Relaxed structures from a DFT study of interstitial H in amorphous In-Ga oxide (In:Ga = 1:5)

They can include metastable forms and reference structures, such as a clean host or a free molecule. Learned potentials proposed many of the starting structures, and made any amorphous part.

A periodic cell (Ga60HIn12O108, charge +1), relaxed in r2SCAN:
181
Lattice="12.9771 0 0 0 12.9771 0 0 0 12.9771" pbc="T T T"
O 6.299 3.296 0.04
O 11.299 5.394 0.122
Ga 11.445 7.318 0.122
Ga 2.699 8.341 0.095
Ga 8.372 9.389 0.12
O 11.472 2.64 0.232
O 4.043 4.44 0.199
O 12.412 10.116 0.175
Ga 12.751 4.04 0.506
O 8.446 5.789 0.648
Ga 5.072 5.906 0.582
In 10.857 11.434 0.564
O 2.241 12.581 0.741
O 3.41 6.839 0.899
O 10.009 8.165 0.898
O 5.044 12.205 0.937
O 0.81 2.351 1.022
O 9.009 2.993 0.996
Ga 9.848 4.631 1.029
O 3.887 1.753 1.1
Ga 2.519 5.243 1.228
In 7.337 12.122 1.21
O 7.508 8.213 1.351
Ga 12.146 1.369 1.473
Ga 5.477 2.57 1.534
O 12.656 7.705 1.547
O 1.985 9.33 1.517
O 4.796 9.482 1.643
O 9.009 10.669 1.551
O 6.882 1.277 1.71
Ga 0.07 9.579 1.917
Ga 2.349 2.271 1.97
H 8.963 2.71 1.981
Ga 8.958 7.052 1.982
O 11.07 12.877 2.097
O 5.679 6.359 2.247
O 12.818 4.723 2.261
Ga 5.983 8.249 2.297
Ga 1.911 12.334 2.509
O 2.842 3.972 2.556
O 0.42 11.363 2.628
Ga 3.31 9.669 2.716
O 9.826 5.417 2.755
Ga 12.933 6.477 2.846
Ga 4.938 12.28 2.805
O 6.069 3.562 2.95
O 11.324 10.108 2.957
Ga 9.524 9.754 3.129
O 6.608 11.548 3.087
O 11.939 2.152 3.17
O 1.857 6.274 3.157
O 1.894 1.042 3.342
O 3.349 11.428 3.273
O 8.975 2.572 3.499
O 9.083 7.998 3.604
Ga 11.766 11.88 3.566
Ga 5.856 5.198 3.701
O 4.983 0.83 3.781
In 7.03 1.876 3.888
O 0.695 8.701 4.022
O 6.263 8.485 4.073
Ga 10.455 1.72 4.195
In 12.493 3.915 4.186
O 3.581 8.567 4.159
Ga 2.612 4.835 4.272
O 12.29 6.05 4.532
Ga 2.068 7.585 4.504
In 9.198 4.626 4.642
O 7.394 5.806 4.565
O 8.881 10.598 4.644
O 10.682 0.008 4.743
O 4.369 5.205 4.77
Ga 7.709 7.633 4.841
Ga 7.276 11.503 4.84
O 1.443 3.532 4.906
Ga 1.545 1.655 5.084
O 7.602 0.336 5.181
O 12.611 11.487 5.216
O 10.848 3.282 5.337
Ga 12.891 9.701 5.344
Ga 4.977 9.047 5.401
Ga 4.729 1.07 5.581
O 5.789 2.56 5.571
O 5.835 10.698 5.649
O 2.233 6.259 5.785
O 0.009 1.303 5.984
O 11.395 8.726 5.968
O 2.965 1.25 6.147
O 8.411 3.367 6.137
Ga 11.63 6.876 6.066
O 10.104 5.876 6.395
O 8.107 8.411 6.407
Ga 11.539 12.651 6.415
O 5.459 7.657 6.559
O 3.662 9.913 6.566
In 9.415 9.936 6.616
In 4.34 5.967 6.78
Ga 8.27 0.545 6.919
O 4.997 -0.001 7.042
Ga 6.779 3.18 6.966
O 0.876 9.641 6.96
O 10.023 1.088 7.079
Ga 10.107 2.942 7.134
O 8.066 11.72 7.192
Ga 4.801 11.188 7.274
O 10.854 11.127 7.352
O 12.785 6.541 7.483
O 5.783 4.578 7.684
Ga 1.552 6.051 7.699
Ga 0.103 1.66 7.802
Ga 2.49 9.256 7.766
O 2.982 4.765 7.915
Ga 3.299 0.746 7.999
O 7.286 1.711 8.034
O 11.897 3.071 8.06
O 2.672 7.446 8.145
In 6.856 8.334 8.121
O 12.431 12.925 8.101
Ga 9.672 5.831 8.213
In 12.159 9.722 8.178
O 9.22 3.95 8.523
O 5.848 10.276 8.509
O 1.756 1.796 8.61
O 8.1 6.637 8.552
O 4.487 1.968 8.733
O 10.806 8.149 8.729
O 3.238 12.007 8.672
Ga 7.416 11.163 8.82
O 8.486 9.675 8.931
Ga 3.976 3.696 9.054
In 6.676 5.428 9.428
O 11.081 5.6 9.488
Ga 12.22 7.082 9.484
O 5.631 7.261 9.469
O 0.381 8.651 9.56
O 2.936 9.477 9.573
Ga 11.879 3.951 9.699
O 0.945 6.103 9.769
Ga 11.855 12.495 9.787
In 6.252 1.356 9.863
Ga 2.051 7.807 10.078
O 11.721 10.664 10.123
O 7.411 12.465 10.095
O 5.429 3.983 10.247
Ga 8.955 3.494 10.326
Ga 2.903 11.172 10.296
In 9.896 9.088 10.407
O 12.818 1.03 10.499
Ga 1.518 2.109 10.459
O 10.379 0.223 10.714
O 2.945 3.529 10.701
O 0.409 3.651 10.721
O 10.658 3.054 10.756
O 8.191 5.09 10.875
O 3.196 6.523 10.943
O 7.888 2.185 11.018
Ga 4.787 7.483 11.037
Ga 1.825 5.04 11.061
O 1.188 11.227 11.127
Ga 8.819 12.392 11.28
O 11.615 8.009 11.389
Ga 0.029 9.62 11.357
O 2.299 0.851 11.539
O 5.021 1.42 11.597
Ga 11.416 1.576 11.636
O 8.394 8.178 11.598
O 4.077 11.607 11.656
Ga 4.757 3.285 11.845
O 1.396 8.361 11.835
O 9.507 10.714 11.905
O 6.007 6.541 12.141
Ga 7.903 6.479 12.05
O 4.255 8.895 12.111
Ga 1.029 12.677 12.288
Ga 3.856 0.298 12.656
Ga 5.048 10.486 12.846
O 6.885 10.556 12.776
O 12.274 0.114 12.855
O 8.493 0.283 12.864
Ga 7.733 2.058 12.944
O 1.25 5.059 12.874

A periodic cell (Ga60HIn12O108, charge +1), relaxed in HSE06:
181
Lattice="12.9771 0 0 0 12.9771 0 0 0 12.9771" pbc="T T T"
O 6.298 3.254 0.042
Ga 2.685 8.335 0.107
Ga 8.371 9.386 0.142
O 11.478 2.661 0.22
O 4.07 4.442 0.163
O 11.286 5.426 0.154
Ga 11.427 7.353 0.164
O 12.438 10.173 0.212
Ga 12.737 4.061 0.516
O 8.436 5.798 0.645
Ga 5.062 5.925 0.581
In 10.855 11.441 0.568
O 2.228 12.603 0.763
O 3.38 6.811 0.888
O 5.043 12.204 0.942
O 0.803 2.359 1.031
O 9.011 2.997 0.995
Ga 9.831 4.646 1.035
O 9.992 8.179 0.957
O 3.887 1.757 1.093
Ga 2.537 5.182 1.129
In 7.333 12.11 1.21
O 7.497 8.215 1.373
Ga 12.146 1.382 1.457
Ga 5.489 2.534 1.539
O 1.986 9.317 1.541
O 12.649 7.729 1.579
O 9.011 10.676 1.556
O 6.891 1.256 1.727
O 4.787 9.472 1.658
Ga 0.072 9.6 1.932
Ga 2.343 2.26 1.963
H 8.956 2.718 1.972
Ga 8.936 7.048 1.999
O 11.11 12.872 2.087
O 5.67 6.358 2.243
O 12.843 4.748 2.256
Ga 5.978 8.25 2.316
O 2.82 3.981 2.51
Ga 1.917 12.338 2.529
Ga 3.307 9.667 2.734
O 0.443 11.355 2.677
O 9.786 5.409 2.761
Ga 4.946 12.274 2.805
O 6.071 3.538 2.946
Ga 12.969 6.494 2.858
O 11.325 10.119 2.959
O 11.918 2.181 3.142
Ga 9.534 9.74 3.122
O 6.61 11.541 3.084
O 1.864 6.3 3.208
O 1.904 1.05 3.349
O 3.358 11.428 3.268
O 8.965 2.564 3.504
O 9.068 7.996 3.617
Ga 11.773 11.879 3.572
Ga 5.869 5.18 3.676
O 4.992 0.819 3.785
In 7.038 1.85 3.886
O 6.25 8.456 4.092
O 0.706 8.698 4.091
Ga 10.46 1.731 4.183
In 12.494 3.921 4.164
Ga 2.614 4.842 4.228
O 3.581 8.581 4.182
O 12.277 6.04 4.514
Ga 2.082 7.592 4.549
In 9.193 4.612 4.641
O 7.392 5.795 4.56
O 8.884 10.582 4.639
O 10.697 0.024 4.728
O 4.376 5.166 4.735
Ga 7.28 11.48 4.833
O 1.445 3.547 4.868
Ga 7.704 7.622 4.852
Ga 1.562 1.676 5.089
O 7.597 0.31 5.184
O 12.587 11.483 5.231
O 10.856 3.286 5.32
Ga 4.974 9.03 5.425
Ga 12.883 9.706 5.386
Ga 4.736 1.072 5.58
O 5.824 2.538 5.569
O 5.84 10.679 5.646
O 2.29 6.262 5.812
O 11.376 8.718 5.941
O 0.034 1.308 5.982
Ga 11.617 6.879 6.031
O 2.985 1.286 6.149
O 8.435 3.369 6.145
O 10.102 5.875 6.378
O 8.095 8.416 6.413
Ga 11.517 12.644 6.413
O 5.447 7.637 6.58
O 3.665 9.914 6.587
In 9.438 9.904 6.593
In 4.396 5.902 6.727
Ga 8.269 0.513 6.917
Ga 6.808 3.157 6.967
O 0.855 9.689 7.008
O 4.976 12.962 7.029
O 10.016 1.071 7.059
Ga 10.118 2.92 7.12
O 8.079 11.694 7.203
O 10.842 11.114 7.34
Ga 4.824 11.178 7.267
O 12.819 6.554 7.422
O 5.832 4.567 7.667
Ga 1.606 6.069 7.686
Ga 0.106 1.647 7.796
Ga 2.481 9.291 7.79
O 3.038 4.784 7.917
Ga 3.308 0.742 7.997
O 7.29 1.683 8.029
O 11.887 3.051 8.047
In 6.862 8.328 8.13
O 12.403 12.927 8.095
Ga 9.643 5.788 8.182
O 2.642 7.494 8.175
In 12.164 9.791 8.238
O 9.228 3.926 8.521
O 8.09 6.614 8.524
O 5.865 10.271 8.5
O 1.757 1.779 8.604
O 4.503 1.96 8.732
O 10.827 8.197 8.722
O 3.233 12.021 8.694
Ga 7.436 11.141 8.83
O 8.479 9.647 8.976
Ga 3.974 3.678 9.06
Ga 12.258 7.06 9.281
In 6.662 5.436 9.42
O 11.093 5.611 9.418
O 5.661 7.275 9.502
O 0.35 8.628 9.581
O 2.907 9.502 9.596
Ga 11.867 3.953 9.669
O 0.954 6.082 9.7
Ga 11.841 12.527 9.794
In 6.262 1.336 9.86
Ga 2.03 7.822 10.081
O 11.73 10.705 10.138
O 7.421 12.456 10.093
O 5.42 3.998 10.24
Ga 8.948 3.503 10.326
Ga 2.884 11.191 10.313
Ga 1.514 2.1 10.448
In 9.907 9.071 10.428
O 12.802 1.055 10.476
O 10.367 0.254 10.718
O 2.936 3.522 10.683
O 0.409 3.649 10.661
O 10.654 3.088 10.759
O 8.176 5.102 10.86
O 3.174 6.533 10.934
O 7.879 2.195 11.012
Ga 1.806 5.028 11.006
Ga 4.766 7.482 11.04
O 1.181 11.222 11.156
Ga 8.825 12.394 11.283
Ga 0.002 9.604 11.395
O 11.579 8.123 11.479
O 2.276 0.85 11.552
O 5.008 1.413 11.574
Ga 11.421 1.603 11.626
O 8.415 8.175 11.631
O 4.062 11.603 11.678
Ga 4.779 3.273 11.832
O 1.387 8.361 11.847
O 9.514 10.732 11.917
Ga 7.889 6.482 12.049
O 5.997 6.553 12.147
O 4.245 8.885 12.133
Ga 1.021 12.666 12.311
Ga 3.847 0.298 12.654
O 12.266 0.139 12.835
O 1.237 5.03 12.822
O 6.877 10.545 12.797
O 8.462 0.279 12.859
Ga 7.741 2.05 12.94
Ga 5.04 10.481 12.857

A periodic cell (Ga60HIn12O108, charge +1), relaxed in r2SCAN:
181
Lattice="12.9771 0 0 0 12.9771 0 0 0 12.9771" pbc="T T T"
O 6.322 3.289 0.038
Ga 11.433 7.301 0.134
Ga 2.703 8.336 0.096
Ga 8.37 9.399 0.125
O 11.504 2.631 0.202
O 4.059 4.44 0.2
O 11.276 5.388 0.151
O 12.402 10.116 0.167
Ga 12.739 4.051 0.509
Ga 5.08 5.911 0.587
In 10.853 11.447 0.556
O 8.428 5.8 0.658
O 2.239 12.586 0.74
O 3.41 6.833 0.901
O 10.008 8.17 0.906
O 5.041 12.209 0.937
O 0.821 2.353 1.03
O 9.055 2.965 1.039
Ga 9.799 4.597 1.035
O 3.9 1.755 1.105
Ga 2.526 5.231 1.219
In 7.333 12.139 1.209
O 7.509 8.23 1.361
Ga 12.155 1.37 1.458
Ga 5.5 2.567 1.525
O 12.656 7.704 1.547
O 1.981 9.322 1.517
O 4.787 9.484 1.642
O 9.012 10.682 1.553
O 6.879 1.267 1.747
Ga 0.065 9.578 1.901
Ga 2.359 2.268 1.973
Ga 8.955 7.055 1.988
O 11.09 12.879 2.101
O 12.837 4.735 2.262
O 5.683 6.368 2.253
Ga 5.981 8.26 2.297
H 9.025 2.625 2.385
Ga 1.91 12.334 2.507
O 2.848 3.973 2.556
O 0.428 11.35 2.625
Ga 3.302 9.669 2.717
O 9.797 5.414 2.772
Ga 4.934 12.281 2.803
Ga 12.947 6.489 2.854
O 6.081 3.566 2.952
O 11.326 10.101 2.965
Ga 9.523 9.759 3.126
O 6.602 11.546 3.085
O 11.952 2.158 3.161
O 1.865 6.278 3.171
O 1.897 1.039 3.345
O 3.346 11.426 3.272
O 8.99 2.498 3.455
O 9.081 8.005 3.612
Ga 11.778 11.869 3.561
Ga 5.864 5.202 3.703
O 4.967 0.819 3.799
In 6.994 1.865 3.894
O 0.692 8.681 4.035
O 6.255 8.513 4.072
Ga 10.508 1.707 4.212
In 12.503 3.922 4.175
O 3.579 8.577 4.166
Ga 2.621 4.834 4.272
O 12.277 6.05 4.53
Ga 2.077 7.584 4.518
O 7.385 5.833 4.585
O 8.876 10.607 4.641
In 9.224 4.721 4.693
O 10.689 12.97 4.747
O 4.376 5.205 4.771
Ga 7.695 7.664 4.842
Ga 7.27 11.51 4.832
O 1.448 3.533 4.908
Ga 1.546 1.654 5.083
O 7.61 0.343 5.178
O 12.628 11.486 5.213
O 10.837 3.291 5.312
Ga 12.902 9.7 5.348
Ga 4.972 9.063 5.406
Ga 4.718 1.066 5.596
O 5.778 2.558 5.578
O 5.837 10.71 5.66
O 2.244 6.258 5.796
O 0.003 1.306 5.977
O 11.408 8.73 5.99
O 8.409 3.364 6.082
Ga 11.654 6.882 6.076
O 2.957 1.242 6.157
O 10.117 5.893 6.407
O 8.106 8.427 6.412
Ga 11.557 12.639 6.415
O 5.458 7.671 6.559
O 3.662 9.925 6.575
In 9.401 9.962 6.618
In 4.35 5.97 6.782
Ga 8.272 0.555 6.918
Ga 6.788 3.194 6.953
O 0.878 9.642 6.967
O 5.003 0.006 7.058
O 10.024 1.103 7.061
Ga 10.106 2.953 7.127
O 8.068 11.734 7.202
Ga 4.8 11.196 7.289
O 10.862 11.124 7.354
O 12.791 6.532 7.491
O 5.808 4.596 7.671
Ga 1.558 6.056 7.707
Ga 0.103 1.661 7.798
Ga 2.492 9.263 7.774
O 2.993 4.774 7.927
Ga 3.301 0.752 8.011
O 7.297 1.732 8.029
O 11.901 3.079 8.039
In 6.854 8.345 8.124
O 12.433 12.926 8.097
Ga 9.687 5.865 8.234
O 2.672 7.454 8.155
In 12.146 9.689 8.17
O 9.214 3.97 8.5
O 5.85 10.283 8.519
O 1.756 1.801 8.609
O 8.103 6.653 8.551
O 4.493 1.977 8.733
O 10.796 8.12 8.747
O 3.239 12.01 8.676
Ga 7.416 11.174 8.829
O 8.491 9.688 8.932
Ga 3.972 3.697 9.067
In 6.685 5.435 9.424
O 11.087 5.593 9.501
Ga 12.216 7.082 9.545
O 5.631 7.263 9.469
O 0.376 8.652 9.57
O 2.936 9.482 9.579
Ga 11.889 3.946 9.684
O 0.946 6.11 9.783
Ga 11.859 12.483 9.782
In 6.265 1.379 9.87
Ga 2.053 7.81 10.083
O 11.714 10.65 10.116
O 7.409 12.479 10.098
O 5.439 3.986 10.243
Ga 8.962 3.501 10.313
Ga 2.902 11.177 10.3
In 9.893 9.096 10.413
O 12.822 1.022 10.489
Ga 1.52 2.107 10.46
O 10.383 0.216 10.707
O 10.663 3.042 10.723
O 2.95 3.529 10.708
O 0.417 3.65 10.704
O 8.204 5.102 10.868
O 3.199 6.525 10.947
O 7.904 2.193 11.018
Ga 4.79 7.482 11.039
Ga 1.828 5.038 11.062
O 1.184 11.23 11.123
Ga 8.816 12.408 11.284
O 11.614 7.987 11.394
Ga 0.032 9.624 11.357
O 2.3 0.85 11.538
O 5.013 1.426 11.59
Ga 11.419 1.575 11.62
O 8.393 8.185 11.603
O 4.075 11.608 11.659
Ga 4.778 3.287 11.848
O 1.399 8.366 11.838
O 9.504 10.722 11.904
O 6.011 6.542 12.142
Ga 7.908 6.482 12.052
O 4.259 8.893 12.114
Ga 1.029 12.679 12.286
Ga 3.859 0.305 12.655
O 12.273 0.105 12.848
Ga 5.046 10.489 12.849
O 6.882 10.564 12.78
O 8.501 0.292 12.871
O 1.249 5.056 12.871
Ga 7.817 2.108 12.973

A periodic cell (Ga60HIn12O108, charge +1), relaxed in HSE06:
181
Lattice="12.9771 0 0 0 12.9771 0 0 0 12.9771" pbc="T T T"
O 6.324 3.251 0.033
Ga 2.699 8.328 0.105
Ga 8.362 9.402 0.14
O 11.518 2.632 0.189
O 4.09 4.442 0.176
O 11.263 5.388 0.187
Ga 11.427 7.297 0.159
O 12.394 10.12 0.165
Ga 12.725 4.055 0.532
Ga 5.074 5.931 0.589
In 10.857 11.447 0.556
O 8.424 5.815 0.652
O 2.228 12.611 0.746
O 3.385 6.806 0.895
O 10.008 8.167 0.93
O 5.036 12.209 0.934
O 0.814 2.35 1.044
O 9.06 2.962 1.017
Ga 9.771 4.599 1.046
O 3.904 1.76 1.095
Ga 2.546 5.173 1.14
In 7.327 12.138 1.204
Ga 12.152 1.373 1.449
O 7.51 8.239 1.383
Ga 5.514 2.541 1.524
O 1.981 9.307 1.532
O 9.015 10.689 1.548
O 12.653 7.709 1.567
O 4.779 9.471 1.649
O 6.875 1.243 1.773
Ga 0.063 9.58 1.888
Ga 2.358 2.251 1.966
Ga 8.947 7.055 1.996
O 11.121 12.866 2.092
O 12.857 4.752 2.267
O 5.679 6.373 2.251
Ga 5.981 8.265 2.312
H 9.026 2.583 2.427
O 2.833 3.972 2.519
Ga 1.91 12.33 2.507
O 0.439 11.333 2.632
Ga 3.3 9.665 2.727
O 9.752 5.407 2.782
Ga 4.934 12.282 2.796
O 6.084 3.551 2.946
Ga 0.001 6.502 2.874
O 11.324 10.104 2.952
O 11.938 2.176 3.143
Ga 9.525 9.757 3.116
O 6.595 11.539 3.072
O 1.873 6.291 3.218
O 1.905 1.034 3.346
O 3.348 11.426 3.255
O 8.986 2.454 3.46
O 9.071 8.012 3.615
Ga 11.789 11.857 3.558
Ga 5.879 5.192 3.685
O 4.966 0.805 3.806
In 6.991 1.843 3.889
O 6.245 8.499 4.087
O 0.699 8.662 4.091
Ga 10.522 1.708 4.215
In 12.506 3.924 4.161
Ga 2.627 4.832 4.233
O 3.578 8.594 4.186
O 12.263 6.039 4.522
O 7.383 5.838 4.584
Ga 2.096 7.586 4.554
O 8.869 10.602 4.631
In 9.233 4.749 4.715
O 4.383 5.174 4.744
O 10.716 12.971 4.737
Ga 7.694 7.668 4.847
Ga 7.258 11.496 4.814
O 1.453 3.538 4.874
Ga 1.563 1.665 5.08
O 7.595 0.322 5.178
O 12.627 11.471 5.209
O 10.84 3.299 5.295
Ga 4.968 9.053 5.428
Ga 12.908 9.693 5.383
Ga 4.725 1.069 5.596
O 5.803 2.543 5.571
O 5.835 10.701 5.659
O 2.296 6.268 5.827
O 0.027 1.301 5.969
O 11.417 8.717 6.011
O 8.424 3.38 6.077
Ga 11.674 6.872 6.078
O 2.972 1.27 6.156
O 10.121 5.903 6.405
O 8.093 8.448 6.412
Ga 11.563 12.617 6.404
O 5.441 7.656 6.579
O 3.663 9.923 6.597
In 9.395 9.97 6.601
In 4.378 5.923 6.739
Ga 8.268 0.54 6.91
Ga 6.808 3.187 6.943
O 10.01 1.104 7.026
O 0.866 9.679 7.009
O 4.987 -0.001 7.05
Ga 10.108 2.945 7.113
O 8.082 11.725 7.216
O 10.867 11.101 7.335
Ga 4.808 11.193 7.287
O 12.807 6.512 7.478
O 5.834 4.591 7.654
Ga 1.576 6.083 7.701
Ga 0.102 1.655 7.784
Ga 2.482 9.289 7.8
O 3.021 4.806 7.944
Ga 3.309 0.755 8.007
O 7.295 1.721 8.015
O 11.892 3.065 8.02
In 6.858 8.341 8.127
O 12.4 12.938 8.09
Ga 9.685 5.858 8.226
O 2.633 7.49 8.197
In 12.129 9.676 8.19
O 9.227 3.965 8.493
O 8.096 6.639 8.519
O 5.862 10.282 8.508
O 1.752 1.785 8.597
O 4.5 1.981 8.731
O 3.241 12.025 8.689
O 10.797 8.126 8.787
Ga 7.424 11.164 8.836
O 8.483 9.676 8.958
Ga 3.97 3.697 9.071
In 6.678 5.444 9.407
O 11.088 5.592 9.482
O 5.665 7.279 9.498
Ga 12.198 7.091 9.61
O 0.354 8.668 9.604
O 2.918 9.504 9.601
Ga 11.883 3.944 9.652
O 0.925 6.133 9.804
Ga 11.85 12.493 9.781
In 6.274 1.374 9.858
Ga 2.037 7.822 10.093
O 11.713 10.667 10.119
O 7.415 12.48 10.091
O 5.432 4.01 10.235
Ga 8.968 3.52 10.305
Ga 2.896 11.196 10.308
Ga 1.521 2.106 10.44
In 9.889 9.105 10.432
O 12.821 1.019 10.483
O 0.424 3.646 10.638
O 10.379 0.23 10.708
O 10.667 3.055 10.715
O 2.945 3.534 10.695
O 8.194 5.12 10.848
O 7.899 2.216 10.994
Ga 1.812 5.032 11.031
O 3.188 6.539 10.952
Ga 4.78 7.484 11.041
O 1.182 11.248 11.136
Ga 8.818 12.415 11.281
O 11.598 7.969 11.416
Ga 0.042 9.644 11.359
O 2.292 0.866 11.542
O 5.007 1.427 11.561
Ga 11.425 1.587 11.607
O 8.41 8.192 11.628
O 4.065 11.611 11.672
Ga 4.799 3.282 11.833
O 1.396 8.382 11.851
O 9.505 10.739 11.91
Ga 7.9 6.489 12.046
O 4.255 8.889 12.131
O 6.007 6.562 12.153
Ga 1.025 12.697 12.289
Ga 3.857 0.311 12.647
O 12.267 0.11 12.836
O 1.238 5.017 12.84
O 6.875 10.562 12.796
O 8.459 0.297 12.855
Ga 7.833 2.115 12.947
Ga 5.039 10.489 12.854

A periodic cell (Ga60HIn12O108, charge +1), relaxed in r2SCAN:
181
Lattice="12.9771 0 0 0 12.9771 0 0 0 12.9771" pbc="T T T"
Ga 7.835 2.119 0.018
O 6.325 3.286 0.032
Ga 11.416 7.254 0.142
Ga 2.708 8.321 0.069
Ga 8.364 9.398 0.122
O 12.376 10.085 0.124
O 11.485 2.599 0.224
O 4.058 4.42 0.211
O 11.254 5.351 0.15
Ga 12.726 4.017 0.51
In 10.85 11.448 0.517
Ga 5.061 5.905 0.583
O 8.414 5.788 0.681
O 2.235 12.576 0.706
O 3.393 6.818 0.882
O 10.01 8.152 0.907
O 5.03 12.21 0.894
O 3.887 1.736 1.1
O 0.766 2.319 1.107
O 9.055 2.939 1.096
Ga 9.776 4.569 1.058
In 7.328 12.139 1.184
Ga 2.508 5.222 1.259
O 7.508 8.224 1.354
Ga 5.478 2.581 1.509
O 12.67 7.669 1.514
O 1.982 9.305 1.486
O 9.015 10.672 1.54
Ga 12.071 1.377 1.55
O 4.778 9.472 1.607
O 6.854 1.26 1.739
Ga 0.062 9.543 1.841
Ga 2.347 2.238 1.975
Ga 8.951 7.05 1.996
O 11.073 12.826 2.092
O 12.835 4.725 2.248
O 5.655 6.38 2.25
Ga 5.976 8.264 2.282
O 0.417 11.322 2.519
Ga 1.896 12.313 2.469
H 9.134 2.492 2.603
O 2.864 3.929 2.566
Ga 3.3 9.661 2.686
O 9.809 5.426 2.776
Ga 4.902 12.308 2.752
O 6.078 3.578 2.936
Ga 12.961 6.487 2.855
O 11.349 10.045 2.987
O 6.55 11.521 3.028
O 1.891 6.22 3.136
Ga 9.535 9.758 3.11
O 3.336 11.418 3.236
O 1.891 0.997 3.342
O 11.858 2.082 3.295
Ga 11.821 11.819 3.518
O 9.024 2.393 3.613
O 9.082 8.015 3.611
Ga 5.866 5.214 3.696
O 4.946 0.819 3.783
In 6.979 1.871 3.863
O 0.709 8.584 3.975
In 12.488 3.888 4.133
O 3.587 8.582 4.149
O 6.259 8.566 4.05
Ga 2.632 4.782 4.283
O 7.378 5.892 4.548
O 12.293 6.018 4.511
Ga 2.123 7.534 4.475
Ga 10.498 1.651 4.587
O 8.844 10.624 4.603
In 9.24 4.818 4.708
Ga 7.222 11.496 4.748
O 4.385 5.193 4.777
Ga 7.687 7.712 4.839
O 10.814 12.821 4.788
O 1.435 3.495 4.901
Ga 1.558 1.624 5.074
O 12.855 11.401 5.113
O 7.521 0.311 5.153
Ga 12.952 9.6 5.304
O 10.852 3.443 5.362
Ga 4.977 9.078 5.396
Ga 4.738 1.047 5.588
O 5.784 2.55 5.567
O 5.86 10.71 5.684
O 2.25 6.233 5.774
O 0.028 1.223 5.982
O 11.473 8.66 5.994
O 2.973 1.225 6.145
O 8.354 3.561 6.104
Ga 11.699 6.814 6.07
Ga 11.842 12.451 6.329
O 8.11 8.48 6.408
O 10.119 5.937 6.457
O 5.468 7.677 6.538
O 9.915 1.343 6.638
O 3.678 9.923 6.576
In 9.349 10.069 6.6
In 4.33 5.994 6.784
Ga 8.233 0.616 6.853
Ga 6.759 3.242 6.939
O 0.897 9.553 6.944
O 5.026 0.008 7.064
Ga 10.042 3.135 7.128
O 10.986 11.02 7.252
Ga 4.795 11.204 7.307
O 8.17 11.822 7.28
O 12.798 6.45 7.499
O 5.746 4.599 7.699
Ga 1.556 6.016 7.708
Ga 0.057 1.653 7.799
Ga 2.506 9.224 7.752
O 2.98 4.75 7.909
Ga 3.303 0.757 8
O 7.313 1.782 8.011
O 11.862 3.059 8.052
O 2.689 7.414 8.144
In 6.853 8.361 8.118
In 12.117 9.491 8.097
O 12.351 12.933 8.086
Ga 9.756 6.036 8.305
O 9.207 4.059 8.549
O 5.877 10.301 8.519
O 1.73 1.773 8.583
O 8.097 6.695 8.565
O 4.492 1.979 8.726
O 3.243 12.005 8.654
O 10.744 7.956 8.782
Ga 7.432 11.205 8.847
O 8.52 9.719 8.916
Ga 4.013 3.717 9.044
In 6.715 5.438 9.418
O 5.626 7.259 9.451
O 11.107 5.545 9.588
O 0.352 8.597 9.561
O 2.91 9.468 9.558
Ga 11.889 3.896 9.707
Ga 12.22 7.022 9.696
O 0.962 6.088 9.82
Ga 11.865 12.416 9.78
In 6.278 1.416 9.867
Ga 2.059 7.782 10.073
O 11.688 10.571 10.061
O 7.385 12.498 10.122
O 5.472 3.976 10.242
Ga 8.979 3.524 10.338
Ga 2.882 11.167 10.274
Ga 1.528 2.094 10.43
In 9.884 9.091 10.41
O 12.824 0.976 10.476
O 10.388 0.17 10.688
O 10.664 2.988 10.739
O 2.971 3.524 10.685
O 0.427 3.614 10.716
O 8.21 5.119 10.89
O 7.918 2.203 11.028
O 3.211 6.514 10.953
Ga 4.8 7.472 11.028
Ga 1.849 5.01 11.083
O 1.147 11.241 11.078
Ga 0.029 9.617 11.325
Ga 8.809 12.414 11.284
O 11.604 7.94 11.401
O 2.294 0.85 11.523
O 5.008 1.427 11.576
Ga 11.427 1.523 11.636
O 8.391 8.183 11.605
O 4.054 11.597 11.629
Ga 4.78 3.287 11.84
O 1.399 8.369 11.812
O 9.491 10.716 11.893
O 6.006 6.542 12.148
Ga 7.901 6.484 12.078
O 4.256 8.889 12.085
Ga 1.009 12.688 12.265
Ga 3.852 0.301 12.626
O 12.253 0.091 12.838
Ga 5.037 10.486 12.819
O 6.876 10.561 12.764
O 8.519 0.293 12.877
O 1.256 5.008 12.885
